Relaxed crystal structures

Ag2GaAlS4 (I-4), relaxed in r2SCANh:
{"group": "I-4", "cell": {"a": 5.747, "c": 10.34}, "sites": [["Ag", "2a", 0, 0, 0], ["Ag", "2c", 0, 0.5, 0.25], ["Ga", "2b", 0, 0, 0.5], ["Al", "2d", 0, 0.5, 0.75], ["S", "8g", 0.2065, 0.2513, 0.6261]]}

Ag16Ga7Al8AsS32 (I-4), relaxed in r2SCANh:
{"group": "I-4", "cell": {"a": 11.551, "c": 20.654}, "sites": [["Ag", "2a", 0, 0, 0], ["Ag", "2b", 0, 0, 0.5], ["Ag", "4f", 0, 0.5, 0.5007], ["Ag", "8g", 0.0008, 0.2488, 0.6232], ["Ag", "8g", 0.0017, 0.2508, 0.1261], ["Ag", "8g", 0.2453, 0.7469, 0.2522], ["Ga", "2c", 0, 0.5, 0.25], ["Ga", "4e", 0, 0, 0.2506], ["Ga", "8g", 0.2482, 0.7495, 0.9992], ["Al", "8g", 0, 0.2507, 0.3758], ["Al", "8g", 0.0036, 0.2454, 0.8764], ["As", "2d", 0, 0.5, 0.75], ["S", "8g", 0.102, 0.375, 0.3134], ["S", "8g", 0.1016, 0.8744, 0.8128], ["S", "8g", 0.1022, 0.8747, 0.3144], ["S", "8g", 0.1132, 0.3651, 0.8166], ["S", "8g", 0.1221, 0.6482, 0.9358], ["S", "8g", 0.1238, 0.1486, 0.4382], ["S", "8g", 0.1248, 0.6468, 0.4374], ["S", "8g", 0.1268, 0.1427, 0.9383]]}

LuAg16Ga7Al8S32 (I-4), relaxed in r2SCANh:
{"group": "I-4", "cell": {"a": 11.543, "c": 20.765}, "sites": [["Ag", "2a", 0, 0, 0], ["Ag", "2b", 0, 0, 0.5], ["Ag", "4f", 0, 0.5, 0.0007], ["Ag", "8g", 0.0011, 0.2493, 0.1231], ["Ag", "8g", 0.0016, 0.2524, 0.6263], ["Ag", "8g", 0.2454, 0.254, 0.7472], ["Lu", "2c", 0, 0.5, 0.25], ["Ga", "2d", 0, 0.5, 0.75], ["Ga", "4e", 0, 0, 0.2496], ["Ga", "8g", 0.2482, 0.7491, 0.4992], ["Al", "8g", 0.0001, 0.7497, 0.8758], ["Al", "8g", 0.0049, 0.2428, 0.3778], ["S", "8g", 0.1014, 0.8751, 0.3135], ["S", "8g", 0.1016, 0.3745, 0.8132], ["S", "8g", 0.1024, 0.8748, 0.8142], ["S", "8g", 0.1144, 0.361, 0.3185], ["S", "8g", 0.1215, 0.6488, 0.4358], ["S", "8g", 0.1236, 0.1485, 0.9382], ["S", "8g", 0.1246, 0.6472, 0.9375], ["S", "8g", 0.128, 0.1406, 0.4393]]}

TlAg16Ga7Al8S32 (I-4), relaxed in r2SCANh:
{"group": "I-4", "cell": {"a": 11.559, "c": 20.675}, "sites": [["Tl", "2a", 0, 0, 0], ["Ag", "2c", 0, 0.5, 0.25], ["Ag", "2d", 0, 0.5, 0.75], ["Ag", "4e", 0, 0, 0.2489], ["Ag", "8g", 0.0024, 0.2498, 0.3767], ["Ag", "8g", 0.0025, 0.2553, 0.8704], ["Ag", "8g", 0.2448, 0.753, 0.502], ["Ga", "2b", 0, 0, 0.5], ["Ga", "4f", 0, 0.5, 0.5009], ["Ga", "8g", 0.2476, 0.75, 0.2491], ["Al", "8g", 0.0003, 0.7516, 0.626], ["Al", "8g", 0.0039, 0.2548, 0.1264], ["S", "8g", 0.1012, 0.6262, 0.0624], ["S", "8g", 0.1019, 0.1247, 0.5635], ["S", "8g", 0.1019, 0.6259, 0.5644], ["S", "8g", 0.1171, 0.1353, 0.0693], ["S", "8g", 0.1219, 0.8513, 0.1857], ["S", "8g", 0.1227, 0.3498, 0.6889], ["S", "8g", 0.1252, 0.8539, 0.6875], ["S", "8g", 0.1268, 0.3579, 0.1882]]}

Ag16Ga7Al8VS32 (I-4), relaxed in r2SCANh:
{"group": "I-4", "cell": {"a": 11.5, "c": 20.708}, "sites": [["Ag", "2a", 0, 0, 0], ["Ag", "2b", 0, 0, 0.5], ["Ag", "4f", 0, 0.5, 0.0005], ["Ag", "8g", 0.0004, 0.2517, 0.1247], ["Ag", "8g", 0.0018, 0.2534, 0.6267], ["Ag", "8g", 0.249, 0.7505, 0.2502], ["Ga", "2c", 0, 0.5, 0.25], ["Ga", "4e", 0, 0, 0.2495], ["Ga", "8g", 0.2489, 0.7504, 0.5001], ["Al", "8g", 0.0003, 0.2486, 0.3748], ["Al", "8g", 0.0004, 0.7522, 0.8763], ["V", "2d", 0, 0.5, 0.75], ["S", "8g", 0.102, 0.6296, 0.8131], ["S", "8g", 0.1026, 0.6261, 0.313], ["S", "8g", 0.104, 0.1246, 0.3128], ["S", "8g", 0.1037, 0.1248, 0.8138], ["S", "8g", 0.124, 0.3521, 0.4369], ["S", "8g", 0.1242, 0.3535, 0.9369], ["S", "8g", 0.1249, 0.8544, 0.4365], ["S", "8g", 0.1256, 0.8542, 0.938]]}

Ag16InGa7Al8S32 (I-4), relaxed in r2SCANh:
{"group": "I-4", "cell": {"a": 11.552, "c": 20.654}, "sites": [["Ag", "2a", 0, 0, 0], ["Ag", "2b", 0, 0, 0.5], ["Ag", "4f", 0, 0.5, 0.0007], ["Ag", "8g", 0.0019, 0.2464, 0.1217], ["Ag", "8g", 0.0017, 0.2504, 0.6262], ["Ag", "8g", 0.2461, 0.7473, 0.7517], ["In", "2c", 0, 0.5, 0.25], ["Ga", "2d", 0, 0.5, 0.75], ["Ga", "4e", 0, 0, 0.2494], ["Ga", "8g", 0.2482, 0.7499, 0.4993], ["Al", "8g", 0.0002, 0.749, 0.8757], ["Al", "8g", 0.0032, 0.2461, 0.3762], ["S", "8g", 0.1021, 0.375, 0.8134], ["S", "8g", 0.1016, 0.8741, 0.3128], ["S", "8g", 0.1022, 0.8743, 0.8141], ["S", "8g", 0.113, 0.3669, 0.3175], ["S", "8g", 0.1224, 0.6483, 0.4361], ["S", "8g", 0.1232, 0.1492, 0.9383], ["S", "8g", 0.125, 0.6465, 0.9374], ["S", "8g", 0.1264, 0.1431, 0.438]]}

Ag16BiGa7Al8S32 (I-4), relaxed in r2SCANh:
{"group": "I-4", "cell": {"a": 11.569, "c": 20.773}, "sites": [["Ag", "2a", 0, 0, 0], ["Ag", "2b", 0, 0, 0.5], ["Ag", "4f", 0, 0.5, 0.0014], ["Ag", "8g", 0.002, 0.2452, 0.12], ["Ag", "8g", 0.0032, 0.2514, 0.6275], ["Ag", "8g", 0.242, 0.7441, 0.7546], ["Bi", "2c", 0, 0.5, 0.25], ["Ga", "2d", 0, 0.5, 0.75], ["Ga", "4e", 0, 0, 0.2488], ["Ga", "8g", 0.2462, 0.7493, 0.4983], ["Al", "8g", 0.0001, 0.7482, 0.8766], ["Al", "8g", 0.0075, 0.241, 0.378], ["S", "8g", 0.0997, 0.8742, 0.3127], ["S", "8g", 0.101, 0.3753, 0.8136], ["S", "8g", 0.1013, 0.8747, 0.8155], ["S", "8g", 0.1199, 0.6495, 0.4346], ["S", "8g", 0.1223, 0.1512, 0.9399], ["S", "8g", 0.1248, 0.3559, 0.3219], ["S", "8g", 0.1255, 0.6462, 0.9378], ["S", "8g", 0.1293, 0.1383, 0.4398]]}

Ag16ScGa7Al8S32 (I-4), relaxed in r2SCANh:
{"group": "I-4", "cell": {"a": 11.536, "c": 20.705}, "sites": [["Ag", "2a", 0, 0, 0], ["Ag", "2b", 0, 0, 0.5], ["Ag", "4f", 0, 0.5, 0.0007], ["Ag", "8g", 0.0002, 0.2513, 0.1246], ["Ag", "8g", 0.0008, 0.7476, 0.6258], ["Ag", "8g", 0.2467, 0.7478, 0.7482], ["Sc", "2c", 0, 0.5, 0.25], ["Ga", "2d", 0, 0.5, 0.75], ["Ga", "4e", 0, 0, 0.2499], ["Ga", "8g", 0.249, 0.2509, 0.4995], ["Al", "8g", 0.0002, 0.2496, 0.8755], ["Al", "8g", 0.0031, 0.7556, 0.3772], ["S", "8g", 0.1024, 0.1246, 0.3136], ["S", "8g", 0.1018, 0.626, 0.8131], ["S", "8g", 0.103, 0.125, 0.8138], ["S", "8g", 0.1089, 0.6355, 0.3162], ["S", "8g", 0.1226, 0.3519, 0.4361], ["S", "8g", 0.1242, 0.3526, 0.9374], ["S", "8g", 0.1242, 0.8526, 0.9375], ["S", "8g", 0.1271, 0.8575, 0.4388]]}

Ag16Ga7Al8SbS32 (I-4), relaxed in r2SCANh:
{"group": "I-4", "cell": {"a": 11.566, "c": 20.745}, "sites": [["Ag", "2a", 0, 0, 0], ["Ag", "2b", 0, 0, 0.5], ["Ag", "4f", 0, 0.5, 0.5013], ["Ag", "8g", 0.0015, 0.2467, 0.6211], ["Ag", "8g", 0.0028, 0.2516, 0.1271], ["Ag", "8g", 0.2427, 0.7445, 0.2542], ["Ga", "2c", 0, 0.5, 0.25], ["Ga", "4e", 0, 0, 0.2511], ["Ga", "8g", 0.2468, 0.7492, 0.9985], ["Al", "8g", 0.0001, 0.7486, 0.3764], ["Al", "8g", 0.0065, 0.2417, 0.8777], ["Sb", "2d", 0, 0.5, 0.75], ["S", "8g", 0.1003, 0.8745, 0.8128], ["S", "8g", 0.1012, 0.3751, 0.3135], ["S", "8g", 0.1016, 0.8748, 0.3153], ["S", "8g", 0.1204, 0.6492, 0.9349], ["S", "8g", 0.1218, 0.3576, 0.8204], ["S", "8g", 0.1228, 0.1504, 0.4394], ["S", "8g", 0.1253, 0.6464, 0.4378], ["S", "8g", 0.1288, 0.1393, 0.9395]]}

Ag16Ga7Al8SbS32 (P1), no spin, relaxed in r2SCANh:
{"group": "P1", "cell": {"a": 11.454, "b": 11.602, "c": 13.27, "alpha": 63.92, "beta": 64.16, "gamma": 90.61}, "sites": [["Ag", "1a", 0, 0, 0], ["Ag", "1a", 0.527, 0.4939, -0.0179], ["Ag", "1a", 0.5205, 0.9939, -0.0171], ["Ag", "1a", 0.026, 0.4985, 0.9779], ["Ag", "1a", 0.4135, 0.6095, 0.2081], ["Ag", "1a", 0.3912, 0.1093, 0.243], ["Ag", "1a", 0.8991, 0.6248, 0.7386], ["Ag", "1a", 0.3963, 0.6254, 0.7388], ["Ag", "1a", 0.8946, 0.1157, 0.2448], ["Ag", "1a", 0.8906, 0.6178, 0.2357], ["Ag", "1a", 0.3954, 0.1247, 0.7347], ["Ag", "1a", 0.8972, 0.1269, 0.7317], ["Ag", "1a", 1.0239, 0.5051, 0.4732], ["Ag", "1a", 0.5117, -0.0097, 0.4868], ["Ag", "1a", 1.0192, 0.0164, 0.4652], ["Ag", "1a", 0.5345, 0.4878, 0.4768], ["Ga", "1a", 0.7702, 0.2454, 0.4846], ["Ga", "1a", 0.7727, 0.7446, 0.4855], ["Ga", "1a", 0.2705, 0.2512, 0.4821], ["Ga", "1a", 0.268, 0.7512, 0.9766], ["Ga", "1a", 0.7691, 0.2464, 0.9863], ["Ga", "1a", 0.7705, 0.749, -0.0142], ["Ga", "1a", 0.2721, 0.2457, -0.0153], ["Al", "1a", 0.6494, 0.3715, 0.7352], ["Al", "1a", 0.6475, 0.8728, 0.7336], ["Al", "1a", 0.1457, 0.3737, 0.2285], ["Al", "1a", 0.6487, 0.3701, 0.2324], ["Al", "1a", 0.151, 0.3615, 0.7392], ["Al", "1a", 0.1376, 0.8854, 0.7379], ["Al", "1a", 0.1482, 0.8713, 0.219], ["Al", "1a", 0.6376, 0.865, 0.2413], ["Sb", "1a", 0.2302, 0.7116, 0.5063], ["S", "1a", 0.3121, 0.0664, 0.6085], ["S", "1a", 0.1081, 0.317, 0.6061], ["S", "1a", 0.7087, 0.7067, 0.3595], ["S", "1a", 0.9666, 0.9079, 0.354], ["S", "1a", 0.8126, 0.0612, 0.6098], ["S", "1a", 0.6089, 0.3074, 0.6128], ["S", "1a", 0.7045, 0.2039, 0.3613], ["S", "1a", 0.9604, 0.4132, 0.3543], ["S", "1a", 0.8163, 0.5594, 0.6112], ["S", "1a", 0.6097, 0.8122, 0.6075], ["S", "1a", 0.2148, 0.2161, 0.3498], ["S", "1a", 0.4648, 0.4149, 0.3532], ["S", "1a", 0.2065, 0.7162, 0.8487], ["S", "1a", 0.9642, 0.4109, 0.8552], ["S", "1a", 0.6032, 0.8085, 0.1123], ["S", "1a", 0.3125, 0.0584, 0.1083], ["S", "1a", 0.3299, 0.5351, 0.6216], ["S", "1a", 0.0824, 0.8381, 0.6179], ["S", "1a", 0.225, 0.7058, 0.3145], ["S", "1a", 0.4438, 0.8953, 0.3706], ["S", "1a", 0.7067, 0.7093, 0.8606], ["S", "1a", 0.4627, 0.4129, 0.8568], ["S", "1a", 0.6017, 0.3056, 0.1132], ["S", "1a", 0.3111, 0.5607, 0.093], ["S", "1a", 0.7086, 0.2061, 0.8602], ["S", "1a", 0.4608, 0.9153, 0.8541], ["S", "1a", 0.1034, 0.308, 0.1081], ["S", "1a", 0.8141, 0.5589, 0.1053], ["S", "1a", 0.2037, 0.1949, 0.8678], ["S", "1a", 0.9534, 0.9217, 0.8668], ["S", "1a", 0.0995, 0.8128, 0.0988], ["S", "1a", 0.7959, 0.0578, 0.1251]]}
